Relaxed structures from a DFT study of interstitial H in amorphous InGaZnO4

They can include metastable forms and reference structures, such as a clean host or a free molecule. Learned potentials proposed many of the starting structures, and made any amorphous part.

A periodic cell (Ga24HIn24O96Zn24, charge +1), relaxed in r2SCAN:
169
Lattice="12.747 0 0 0 12.747 0 0 0 12.747" pbc="T T T"
O 2.637 4.353 0.028
In 8.696 1.804 0.105
O 6.801 2.932 0.08
In 7.047 10.184 0.142
O 9.932 3.463 0.226
O 3.797 7.051 0.203
O 6.765 5.729 0.326
O 10.467 7.002 0.323
O 8.251 12.281 0.279
Zn 5.085 2.039 0.485
O 6.008 8.373 0.569
Ga 10.009 11.502 0.556
In 3.333 11.631 0.646
O 11.262 0.127 0.669
O 9.064 9.638 0.694
In 0.191 3.21 0.795
O 0.987 6.704 1.117
O 1.48 12.579 1.154
Zn 3.9 8.733 1.298
O 12.385 10.253 1.331
O 3.938 0.823 1.478
Zn 6.963 7.116 1.682
Zn 3.397 4.033 1.771
Zn 6.764 4.225 1.768
Zn 10.121 3.941 2.052
Ga 10.298 6.881 2.101
O 8.218 1.751 2.182
O 1.791 2.964 2.212
O 5.103 3.261 2.17
Zn 12.389 12.287 2.16
Ga 2.187 1.129 2.356
O 11.61 2.702 2.352
O 6.999 10.412 2.354
O 3.868 10.466 2.414
O 9.657 11.462 2.525
In 7.797 12.51 2.474
O 11.255 5.465 2.64
O 8.574 7.34 2.681
In 8.867 9.458 2.838
O 8.351 4.445 2.905
O 3.476 7.8 2.981
Ga 12.531 9.643 3.019
In 1.546 6.863 3.093
O 11.057 8.404 3.097
O 6.221 6.12 3.241
Zn 5.089 1.606 3.253
Ga 5.45 10.693 3.328
O 3.037 5.191 3.398
O 0.595 0.86 3.453
O 5.913 12.494 3.596
Ga 4.479 6.432 3.703
O 1.163 8.844 3.896
O 12.024 11.16 3.898
O 3.235 1.518 3.976
H 10.981 8.186 4.048
Ga 11.939 2.155 4.077
In 8.391 2.593 4.135
Ga 8 5.9 4.201
Zn 3.006 9.642 4.173
In 2.304 3.448 4.516
O 8.373 0.297 4.583
In 10.089 11.759 4.628
In 11.417 5.229 4.709
O 5.109 9.56 4.72
O 10.27 3.323 4.793
O 0.496 6.327 4.83
O 9.033 9.818 4.846
O 6.43 2.06 4.855
O 9.708 6.47 4.917
Zn 0.425 12.365 4.924
O 0.267 3.456 5.008
O 2.366 11.496 5.006
O 11.264 0.787 5.135
Ga 6.649 0.229 5.408
Ga 3.219 0.339 5.409
O 7.616 4.536 5.526
O 4.459 6.908 5.465
O 3.932 3.632 5.818
Zn 5.852 3.589 5.881
O 7.349 7.221 5.851
Ga 5.734 8.229 5.855
O 11.524 8.887 6.029
O 4.857 12.646 6.045
In 0.574 7.889 6.184
In 9.404 8.183 6.17
O 2.202 1.321 6.595
Zn 3.735 5.533 6.577
O 2.247 9.06 6.63
Zn 9.636 3.822 6.663
O 10.144 11.659 6.746
Zn 1.853 10.897 6.828
O 0.169 11.984 6.821
O 11.425 4.926 6.869
Ga 0.199 3.83 7.012
O 1.912 4.545 7.042
Ga 7.31 5.689 7.113
Zn 11.701 10.466 7.093
O 7.126 12.227 7.115
In 10.878 0.849 7.286
O 5.621 4.944 7.371
O 9.285 2.106 7.554
O 12.535 2.128 7.588
O 5.53 8.854 7.555
Ga 8.599 11.32 7.705
In 3.155 2.846 7.81
O 8.405 9.474 7.819
Ga 1.034 0.597 7.982
O 10.133 7.24 8.015
O 8.659 4.776 8.074
In 5.193 12.351 8.063
O 3.436 6.791 8.209
O 0.317 7.166 8.27
In 3.6 8.895 8.262
O 4.753 1.657 8.374
O 2.227 11.918 8.447
Ga 11.566 5.966 8.515
O 7.012 6.791 8.789
O 0.12 4.482 8.982
Zn 9.966 8.992 8.97
O 11.658 9.945 9.012
In 1.813 5.702 9.071
O 11.966 0.31 9.219
In 5.094 5.891 9.194
O 4.608 10.691 9.217
O 1.787 1.825 9.305
In 6.804 8.888 9.317
O 9.396 11.719 9.316
In 8.726 2.857 9.437
O 3.442 4.318 9.369
In 8.9 6.31 9.63
Zn 0.267 8.562 9.712
O 2.14 9.35 9.763
In 12.572 2.502 9.9
O 6.688 3.298 9.948
Ga 5.547 1.909 10.018
Ga 11.257 11.524 10.033
O 6.09 0.134 10.074
Ga 2.053 11.196 10.13
O 10.678 3.128 10.186
O 10.9 5.998 10.287
O 8.832 8.299 10.438
O 5.067 7.893 10.516
Zn 8.072 12.256 10.64
O 6.942 10.461 10.756
O 8.597 1.329 10.876
O 1.937 6.717 10.93
Ga 5.163 11.439 10.852
O 8.62 4.753 10.993
Zn 2.526 1.316 11.052
O 0.453 11.342 11.089
Zn 3.703 4.022 11.237
O 5.3 5.244 11.158
Zn 3.149 8.361 11.237
O 3.221 12.19 11.195
O 4.288 2.157 11.405
Ga 10.543 4.445 11.487
O 12.344 8.394 11.532
Ga 6.931 4.335 11.61
O 10.514 10.842 11.602
O 0.716 1.903 11.857
In 10.248 8.74 11.933
O 12.307 4.663 12.231
Ga 5.474 6.901 12.161
Zn 0.129 0.077 12.334
Zn 12.294 6.6 12.397
Zn 0.641 9.779 12.523
Ga 2.232 6.128 12.65
O 2.624 9.65 12.682
O 5.281 11.298 12.669

A periodic cell (Ga24HIn24O96Zn24, charge +1), relaxed in HSE06:
169
Lattice="12.747 0 0 0 12.747 0 0 0 12.747" pbc="T T T"
O 2.691 4.37 0.024
In 8.674 1.813 0.103
O 6.795 2.935 0.071
In 7.037 10.181 0.135
O 9.906 3.463 0.225
O 3.797 7.074 0.16
O 6.746 5.723 0.324
O 8.244 12.292 0.286
O 10.477 7.044 0.354
Zn 5.069 2.042 0.481
Ga 9.994 11.515 0.545
O 6.021 8.368 0.562
In 3.341 11.63 0.642
O 11.269 0.109 0.673
O 9.053 9.658 0.683
In 0.176 3.189 0.788
O 1.012 6.682 1.137
O 1.5 12.586 1.141
Zn 3.901 8.731 1.292
O 12.427 10.254 1.355
O 3.947 0.809 1.495
Zn 6.966 7.101 1.681
Zn 3.379 4.03 1.792
Zn 6.756 4.213 1.756
Zn 10.118 3.95 2.046
Ga 10.293 6.901 2.126
Zn 12.409 12.259 2.149
O 8.204 1.743 2.176
O 1.777 2.952 2.177
O 5.094 3.252 2.16
Ga 2.188 1.133 2.35
O 11.609 2.709 2.348
O 7 10.418 2.347
O 3.886 10.466 2.413
O 9.651 11.461 2.524
In 7.803 12.508 2.473
O 11.225 5.473 2.659
O 8.572 7.365 2.68
In 8.859 9.47 2.829
O 8.333 4.438 2.912
O 3.479 7.772 2.961
Ga 12.537 9.638 3.036
In 1.552 6.861 3.109
O 11.066 8.41 3.114
Zn 5.083 1.603 3.256
O 6.221 6.13 3.258
Ga 5.462 10.691 3.333
O 0.598 0.853 3.44
O 3.032 5.179 3.431
O 5.928 12.489 3.601
Ga 4.479 6.428 3.716
O 1.182 8.842 3.887
O 12.02 11.152 3.908
O 3.224 1.536 3.984
Ga 11.954 2.152 4.061
In 8.398 2.583 4.115
H 10.989 8.223 4.066
Zn 3.006 9.664 4.142
Ga 7.987 5.888 4.208
O 8.381 0.296 4.571
In 2.314 3.45 4.559
In 10.091 11.76 4.619
In 11.401 5.232 4.713
O 5.114 9.556 4.72
O 10.255 3.328 4.789
O 0.47 6.348 4.827
O 9.055 9.812 4.831
O 6.451 2.065 4.851
O 9.689 6.466 4.917
Zn 0.424 12.365 4.915
O 0.277 3.449 5
O 2.378 11.51 5.011
O 11.26 0.794 5.119
Ga 6.659 0.237 5.399
Ga 3.225 0.353 5.415
O 7.609 4.548 5.543
O 4.454 6.91 5.471
O 3.944 3.623 5.848
Zn 5.864 3.59 5.894
O 7.344 7.232 5.869
Ga 5.727 8.228 5.865
O 11.524 8.878 6.038
O 4.866 12.673 6.047
In 0.56 7.878 6.206
In 9.401 8.18 6.158
O 2.209 1.32 6.607
Zn 3.748 5.531 6.598
Zn 9.619 3.822 6.662
O 2.205 9.058 6.676
O 10.138 11.674 6.734
Zn 1.849 10.906 6.822
O 0.163 11.988 6.808
O 11.428 4.919 6.861
Ga 0.197 3.824 7.009
O 1.911 4.526 7.03
Ga 7.314 5.701 7.124
Zn 11.689 10.473 7.088
O 7.131 12.226 7.102
In 10.883 0.854 7.263
O 5.625 4.967 7.39
O 9.307 2.108 7.573
O 12.534 2.123 7.58
O 5.514 8.837 7.57
Ga 8.602 11.319 7.695
In 3.151 2.84 7.826
O 8.404 9.477 7.81
Ga 1.026 0.591 7.98
O 10.128 7.23 8.002
O 8.655 4.779 8.082
In 5.215 12.365 8.055
O 3.422 6.794 8.224
O 0.311 7.151 8.277
In 3.588 8.896 8.266
O 4.743 1.651 8.392
Ga 11.562 5.955 8.509
O 2.191 11.91 8.454
O 7.026 6.8 8.801
O 0.125 4.471 8.972
Zn 9.965 8.977 8.956
O 11.652 9.943 9.006
In 1.807 5.694 9.078
O 11.954 0.305 9.203
In 5.093 5.928 9.19
O 4.595 10.721 9.189
O 1.774 1.824 9.3
In 6.814 8.88 9.309
O 9.387 11.709 9.308
In 8.744 2.847 9.447
O 3.435 4.326 9.359
In 8.908 6.305 9.63
Zn 0.266 8.561 9.721
O 2.15 9.349 9.774
In 12.566 2.49 9.884
Ga 5.555 1.9 10.023
O 6.713 3.269 9.956
Ga 11.245 11.52 10.019
O 6.097 0.127 10.072
Ga 2.05 11.194 10.135
O 10.687 3.115 10.2
O 10.896 5.973 10.271
O 8.858 8.289 10.439
O 5.079 7.893 10.506
Zn 8.071 12.26 10.63
O 6.93 10.441 10.747
Ga 5.161 11.431 10.833
O 8.608 1.327 10.886
O 1.921 6.7 10.933
Zn 2.525 1.314 11.041
O 8.624 4.761 10.993
O 5.329 5.254 11.128
O 0.452 11.342 11.086
Zn 3.735 4.033 11.224
Zn 3.144 8.351 11.243
O 3.219 12.188 11.192
O 4.29 2.159 11.397
Ga 10.545 4.436 11.489
O 12.336 8.397 11.54
Ga 6.94 4.333 11.6
O 10.513 10.847 11.597
O 0.701 1.907 11.845
In 10.248 8.752 11.938
Ga 5.482 6.907 12.149
Zn 0.129 0.077 12.331
O 12.285 4.665 12.268
Zn 12.291 6.609 12.444
Zn 0.641 9.787 12.522
Ga 2.241 6.124 12.65
O 5.275 11.283 12.647
O 2.63 9.661 12.687

A periodic cell (Ga24HIn24O96Zn24, charge -1), relaxed in r2SCAN:
169
Lattice="12.747 0 0 0 12.747 0 0 0 12.747" pbc="T T T"
O 2.811 4.504 0.013
In 8.776 1.783 0.126
O 6.853 2.79 0.073
In 7.113 10.165 0.063
O 10.122 3.391 0.236
O 3.869 7.289 0.181
O 8.227 12.212 0.246
O 10.436 6.916 0.341
Zn 5.114 2.003 0.481
O 6.546 5.485 0.572
Ga 10.01 11.447 0.578
In 3.32 11.633 0.62
O 11.232 0.11 0.688
O 9.115 9.631 0.704
In 0.058 3.175 0.789
O 1.082 6.808 1.127
O 1.465 12.612 1.103
Zn 3.405 8.773 1.425
O 12.423 10.292 1.426
O 3.945 0.764 1.457
Zn 6.934 7.08 1.58
Zn 3.394 4.038 1.765
Zn 6.658 4.2 2.043
O 1.763 2.959 2.12
O 5.039 3.139 2.141
Zn 10.131 3.945 2.07
O 8.343 1.642 2.18
Ga 10.29 6.897 2.166
Zn 12.41 12.212 2.167
Ga 2.163 1.136 2.32
O 6.961 10.307 2.283
O 11.593 2.674 2.401
O 3.799 10.474 2.418
O 9.619 11.428 2.542
In 7.775 12.437 2.453
O 11.305 5.466 2.642
H 5.644 7.483 2.597
O 8.458 7.178 2.728
In 8.879 9.363 2.852
O 8.419 4.33 2.962
O 10.845 8.443 2.983
O 3.288 7.845 3.1
Ga 12.31 9.525 3.094
Zn 5.077 1.516 3.228
In 1.471 6.804 3.171
O 3.054 5.222 3.347
Ga 5.421 10.614 3.278
O 0.593 0.818 3.443
Ga 4.604 6.509 3.6
O 5.92 12.422 3.58
O 6.099 5.319 3.81
O 3.21 1.517 3.942
O 0.998 8.794 3.997
O 11.972 11.118 3.952
Ga 11.954 2.13 4.114
In 8.49 2.479 4.139
Ga 8.032 5.794 4.253
Zn 2.956 9.556 4.341
In 2.342 3.482 4.484
O 8.365 0.278 4.606
In 10.057 11.715 4.642
O 6.444 2.085 4.732
In 11.416 5.205 4.718
O 10.343 3.266 4.818
O 5.102 9.6 4.754
O 0.513 6.25 4.937
O 9.717 6.399 4.942
O 8.923 9.83 4.864
Zn 0.408 12.313 4.915
O 0.32 3.429 5.009
O 2.358 11.504 5.044
O 11.266 0.753 5.148
Zn 5.864 3.909 5.337
Ga 6.631 0.268 5.389
Ga 3.202 0.36 5.392
O 4.44 7.007 5.38
O 7.831 4.457 5.675
O 3.976 3.671 5.76
O 7.367 7.188 5.844
Ga 5.77 8.232 5.838
O 4.855 12.735 6.043
In 0.546 7.947 6.145
In 9.468 8.171 6.074
O 11.509 8.953 6.146
Zn 3.778 5.595 6.484
O 2.254 1.379 6.598
O 2.274 9.103 6.593
Zn 9.595 3.825 6.682
O 10.136 11.677 6.761
O 0.184 12.042 6.847
O 11.422 4.892 6.883
Zn 1.856 10.927 6.881
Ga 0.233 3.846 7.005
O 1.954 4.54 7.049
Ga 7.349 5.658 7.149
O 7.122 12.258 7.114
Zn 11.717 10.538 7.152
In 10.888 0.859 7.293
O 5.615 5.034 7.297
O 5.556 8.865 7.537
O 9.297 2.104 7.589
O 12.548 2.147 7.587
Ga 8.589 11.327 7.705
In 3.258 2.918 7.768
O 8.427 9.485 7.794
Ga 1.079 0.68 7.963
O 10.114 7.204 7.978
O 3.405 6.82 8.125
In 5.21 12.421 8.063
O 8.659 4.753 8.207
O 0.311 7.19 8.268
In 3.633 8.911 8.271
O 4.763 1.69 8.45
Ga 11.558 5.975 8.503
O 2.223 11.988 8.463
O 7.038 6.817 8.8
Zn 10.009 8.958 8.899
O 0.144 4.512 8.98
O 11.663 9.969 9.046
In 1.83 5.735 9.054
In 5.093 5.958 9.116
O 11.923 0.35 9.249
O 4.584 10.759 9.163
O 1.8 1.896 9.301
In 6.86 8.908 9.268
O 9.384 11.732 9.317
O 3.501 4.383 9.369
In 8.743 2.863 9.474
In 8.892 6.308 9.688
Zn 0.25 8.563 9.732
O 2.108 9.415 9.722
In 12.557 2.532 9.889
O 6.099 0.166 10.137
Ga 5.575 1.944 10.085
O 6.734 3.317 10.057
Ga 2.023 11.252 10.134
Ga 11.218 11.547 10.05
O 10.685 3.228 10.185
O 10.909 6.04 10.282
O 4.934 7.991 10.353
O 8.876 8.33 10.387
Zn 8.078 12.281 10.65
O 6.952 10.499 10.667
Ga 5.172 11.417 10.817
O 8.731 1.311 10.893
O 1.993 6.769 10.919
Zn 2.526 1.369 11.039
O 5.431 5.382 11.104
O 0.427 11.388 11.091
Zn 3.825 4.113 11.226
O 8.637 4.855 11.184
Zn 3.106 8.473 11.212
O 3.217 12.229 11.19
O 4.275 2.216 11.427
Ga 10.573 4.522 11.524
O 12.329 8.388 11.561
O 10.533 10.808 11.616
O 0.682 1.932 11.841
Ga 6.957 4.348 11.788
In 10.219 8.672 11.946
Ga 5.466 7.025 12.01
O 12.361 4.716 12.242
Zn 0.089 0.118 12.338
Zn 12.323 6.635 12.529
Zn 0.507 9.855 12.528
O 5.218 11.083 12.609
Ga 2.326 6.239 12.651
O 6.702 8.137 12.723
O 2.485 9.704 12.672

A periodic cell (Ga24HIn24O96Zn24, charge -1), relaxed in HSE06:
169
Lattice="12.747 0 0 0 12.747 0 0 0 12.747" pbc="T T T"
O 2.894 4.527 0.03
O 6.676 8.167 0.006
In 8.734 1.811 0.118
O 6.838 2.841 0.095
In 7.107 10.173 0.061
O 10.107 3.381 0.221
O 3.879 7.287 0.176
O 8.217 12.208 0.238
O 10.45 6.95 0.356
Zn 5.071 2.039 0.484
O 6.535 5.545 0.543
Ga 9.994 11.466 0.561
In 3.336 11.631 0.63
O 11.26 0.072 0.691
In 12.739 3.123 0.749
O 9.116 9.649 0.697
O 1.094 6.768 1.149
O 1.492 12.601 1.092
Zn 3.433 8.758 1.425
O 3.95 0.756 1.495
O 12.504 10.259 1.454
Zn 6.925 7.12 1.613
Zn 3.308 4.009 1.828
O 1.699 2.912 1.971
Zn 6.625 4.223 2.008
O 5.008 3.157 2.133
Zn 10.116 3.958 2.054
O 8.325 1.617 2.153
Ga 10.289 6.91 2.174
Zn 12.439 12.172 2.155
Ga 2.147 1.154 2.312
O 6.971 10.311 2.288
O 11.551 2.661 2.387
O 3.819 10.452 2.425
In 7.773 12.422 2.449
O 9.617 11.433 2.536
H 5.642 7.52 2.642
O 11.27 5.465 2.654
O 8.467 7.194 2.735
In 8.899 9.376 2.841
O 8.389 4.322 2.953
O 10.853 8.451 2.983
O 3.283 7.793 3.085
Ga 12.328 9.512 3.112
Zn 5.048 1.529 3.223
In 1.468 6.776 3.189
Ga 5.437 10.608 3.289
O 0.585 0.806 3.423
O 3.012 5.175 3.437
Ga 4.592 6.496 3.628
O 5.924 12.416 3.579
O 6.092 5.33 3.795
O 3.173 1.596 3.959
O 1.02 8.781 4.009
O 11.969 11.102 3.96
Ga 11.959 2.118 4.082
In 8.502 2.452 4.086
Ga 8.031 5.786 4.249
Zn 2.959 9.565 4.308
O 8.369 0.269 4.584
In 10.061 11.716 4.63
O 6.471 2.08 4.694
In 2.35 3.531 4.712
In 11.397 5.186 4.717
O 10.304 3.264 4.812
O 5.104 9.601 4.764
O 0.47 6.265 4.933
O 9.709 6.391 4.942
O 8.95 9.824 4.851
Zn 0.407 12.312 4.9
O 0.286 3.418 4.99
O 2.376 11.537 5.034
O 11.258 0.758 5.129
Zn 5.908 3.893 5.319
Ga 6.634 0.274 5.368
Ga 3.208 0.397 5.381
O 4.45 7.01 5.396
O 7.803 4.494 5.693
O 4.072 3.661 5.853
O 7.372 7.212 5.862
Ga 5.774 8.239 5.851
O 4.859 0.03 6.04
In 0.545 7.948 6.144
In 9.48 8.167 6.056
O 11.517 8.947 6.157
Zn 3.857 5.598 6.538
O 2.261 1.395 6.604
O 2.25 9.111 6.613
Zn 9.556 3.822 6.672
O 10.129 11.691 6.748
O 0.185 12.045 6.828
O 1.949 4.45 6.928
O 11.408 4.881 6.879
Zn 1.866 10.949 6.857
Ga 0.206 3.833 7.01
Zn 11.707 10.549 7.143
O 7.121 12.261 7.093
Ga 7.356 5.693 7.174
In 10.885 0.863 7.267
O 5.633 5.099 7.382
O 9.305 2.1 7.596
O 12.538 2.132 7.582
O 5.538 8.838 7.56
Ga 8.588 11.337 7.696
In 3.26 2.909 7.814
O 8.416 9.502 7.797
Ga 1.075 0.672 7.952
O 10.11 7.208 7.957
O 3.373 6.824 8.14
In 5.229 12.434 8.05
O 8.657 4.762 8.217
O 0.31 7.182 8.267
In 3.615 8.918 8.259
O 4.761 1.68 8.476
Ga 11.551 5.977 8.475
O 2.199 11.98 8.463
O 7.069 6.849 8.833
O 0.175 4.5 8.942
Zn 10 8.954 8.885
O 11.654 9.97 9.035
In 1.817 5.752 9.083
In 5.091 6.037 9.149
O 4.581 10.784 9.141
O 11.914 0.338 9.228
O 1.793 1.89 9.288
In 6.871 8.913 9.269
O 9.374 11.741 9.308
O 3.468 4.405 9.358
In 8.756 2.854 9.467
In 8.91 6.315 9.693
Zn 0.248 8.577 9.731
O 2.128 9.405 9.728
In 12.55 2.507 9.866
Ga 11.207 11.544 10.033
O 6.113 0.158 10.134
Ga 5.592 1.931 10.096
O 6.765 3.286 10.072
Ga 2.032 11.242 10.132
O 10.693 3.216 10.171
O 10.918 6.012 10.246
O 4.95 7.962 10.371
O 8.916 8.327 10.399
O 6.939 10.482 10.665
Zn 8.08 12.285 10.651
Ga 5.171 11.418 10.805
O 8.723 1.322 10.904
O 1.988 6.756 10.943
Zn 2.52 1.359 11.027
O 5.447 5.367 11.086
O 0.439 11.365 11.082
Zn 3.837 4.115 11.21
O 8.647 4.875 11.19
Zn 3.132 8.453 11.219
O 3.218 12.223 11.187
O 4.276 2.213 11.416
Ga 10.575 4.508 11.503
O 12.332 8.385 11.563
O 10.533 10.819 11.607
O 0.646 1.909 11.8
Ga 6.968 4.358 11.767
In 10.236 8.691 11.955
Ga 5.497 6.978 12.061
O 12.335 4.705 12.249
Zn 0.108 0.087 12.332
Zn 0.539 9.838 12.529
Zn 12.326 6.627 12.55
O 5.228 11.113 12.601
Ga 2.345 6.228 12.669
O 2.519 9.703 12.673

A periodic cell (Ga24HIn24O96Zn24, charge -1), relaxed in r2SCAN:
169
Lattice="12.747 0 0 0 12.747 0 0 0 12.747" pbc="T T T"
O 2.696 4.373 0.013
In 8.739 1.826 0.106
O 6.817 2.95 0.101
O 10.017 3.47 0.221
O 3.793 7.09 0.159
In 7.05 10.187 0.182
O 8.27 12.26 0.228
O 6.767 5.745 0.318
O 10.433 6.915 0.29
Zn 5.095 2.058 0.497
O 6.002 8.371 0.571
Ga 10.023 11.486 0.56
O 11.272 0.125 0.666
O 9.055 9.604 0.677
In 3.368 11.643 0.7
In 0.067 3.183 0.797
O 0.991 6.679 1.112
O 1.466 12.549 1.161
Zn 3.961 8.764 1.318
O 3.819 0.907 1.353
O 12.465 10.27 1.397
Zn 6.976 7.138 1.689
Zn 3.337 4.001 1.782
Zn 6.715 4.275 1.793
Zn 10.065 3.951 2.076
Ga 10.35 6.929 2.111
O 8.314 1.732 2.153
O 1.705 2.978 2.179
O 5.072 3.281 2.175
Zn 12.404 12.2 2.165
Ga 2.141 1.154 2.321
O 11.539 2.683 2.374
O 7.05 10.368 2.384
O 3.971 10.481 2.449
In 7.807 12.498 2.434
O 9.679 11.46 2.501
O 11.251 5.45 2.631
O 8.56 7.263 2.717
O 8.314 4.395 2.924
O 3.437 7.739 2.916
In 8.969 9.413 2.85
O 10.939 8.436 2.971
In 1.512 6.847 3.095
Ga 12.386 9.538 3.075
O 6.181 6.072 3.198
Zn 5.106 1.679 3.304
O 5.856 12.634 3.289
O 0.567 0.85 3.441
O 3 5.155 3.418
Ga 5.574 10.735 3.489
Ga 4.449 6.405 3.683
O 3.207 1.534 3.949
O 1.133 8.824 3.921
O 12.002 11.118 3.942
Ga 11.917 2.138 4.083
In 8.38 2.525 4.146
Zn 2.993 9.65 4.078
Ga 7.985 5.877 4.19
O 8.421 0.317 4.535
In 2.294 3.441 4.562
In 10.083 11.743 4.642
In 11.413 5.231 4.695
O 4.969 9.415 4.657
O 10.259 3.312 4.794
O 6.444 1.963 4.901
O 0.508 6.294 4.852
O 9.062 9.819 4.869
H 6.72 11.095 4.936
Zn 0.415 12.344 4.912
O 0.253 3.436 5.015
O 9.662 6.348 5.005
O 2.344 11.509 4.988
O 11.275 0.775 5.159
Ga 6.682 12.727 5.331
Ga 3.218 0.346 5.384
O 7.58 4.508 5.528
O 4.442 6.844 5.452
O 3.956 3.578 5.837
O 7.326 7.213 5.817
Ga 5.697 8.196 5.835
Zn 5.881 3.489 5.935
O 4.842 12.616 6.022
In 0.588 7.917 6.14
In 9.508 8.167 6.076
O 11.562 8.926 6.126
O 2.213 1.316 6.6
Zn 9.615 3.848 6.633
Zn 3.758 5.483 6.58
O 2.233 9.072 6.683
Zn 1.869 10.913 6.815
O 10.137 11.677 6.783
O 0.18 12.006 6.833
O 11.434 4.924 6.868
Ga 0.197 3.826 7.014
O 1.923 4.516 7.013
Ga 7.302 5.696 7.079
Zn 11.713 10.508 7.147
O 7.173 12.348 7.221
In 10.888 0.857 7.294
O 5.626 4.922 7.388
O 5.524 8.835 7.538
O 9.32 2.136 7.565
O 12.552 2.126 7.608
In 3.16 2.831 7.825
O 8.398 9.501 7.837
Ga 8.596 11.346 7.76
Ga 1.046 0.594 7.996
O 10.136 7.243 7.983
In 5.228 12.375 8.049
O 8.646 4.782 8.062
O 3.442 6.791 8.198
O 0.331 7.171 8.27
In 3.608 8.904 8.276
O 4.775 1.667 8.383
Ga 11.577 5.984 8.489
O 2.229 11.911 8.458
O 7.018 6.804 8.767
Zn 9.971 8.991 8.937
O 0.142 4.481 8.974
In 1.82 5.715 9.063
O 11.667 9.94 9.053
O 11.973 0.309 9.24
In 5.105 5.915 9.183
O 4.635 10.706 9.202
O 1.806 1.816 9.326
In 6.818 8.906 9.297
In 8.745 2.871 9.437
O 3.444 4.327 9.358
O 9.411 11.719 9.376
In 8.903 6.313 9.599
Zn 0.278 8.552 9.737
O 2.158 9.351 9.79
In 12.587 2.506 9.911
Ga 5.572 1.906 10.028
O 6.708 3.299 9.961
O 6.11 0.138 10.105
Ga 2.066 11.199 10.148
Ga 11.268 11.518 10.066
O 10.696 3.151 10.185
O 10.907 6.012 10.254
O 8.849 8.289 10.422
O 5.079 7.901 10.499
Zn 8.083 12.259 10.701
O 6.938 10.444 10.774
O 8.617 1.352 10.884
O 1.935 6.721 10.922
Ga 5.175 11.438 10.856
O 8.636 4.768 10.995
Zn 2.542 1.315 11.096
O 5.324 5.256 11.14
O 0.467 11.336 11.101
Zn 3.731 4.03 11.22
O 3.237 12.189 11.201
Zn 3.156 8.373 11.266
O 4.308 2.172 11.395
Ga 10.563 4.486 11.476
Ga 6.947 4.345 11.62
O 12.361 8.39 11.566
O 10.56 10.804 11.634
O 0.708 1.9 11.866
In 10.245 8.699 11.942
Ga 5.481 6.912 12.149
O 12.347 4.663 12.191
Zn 0.147 0.064 12.352
Zn 12.297 6.597 12.431
Ga 2.243 6.128 12.641
Zn 0.656 9.784 12.569
O 2.649 9.671 12.71
O 5.296 11.312 12.674
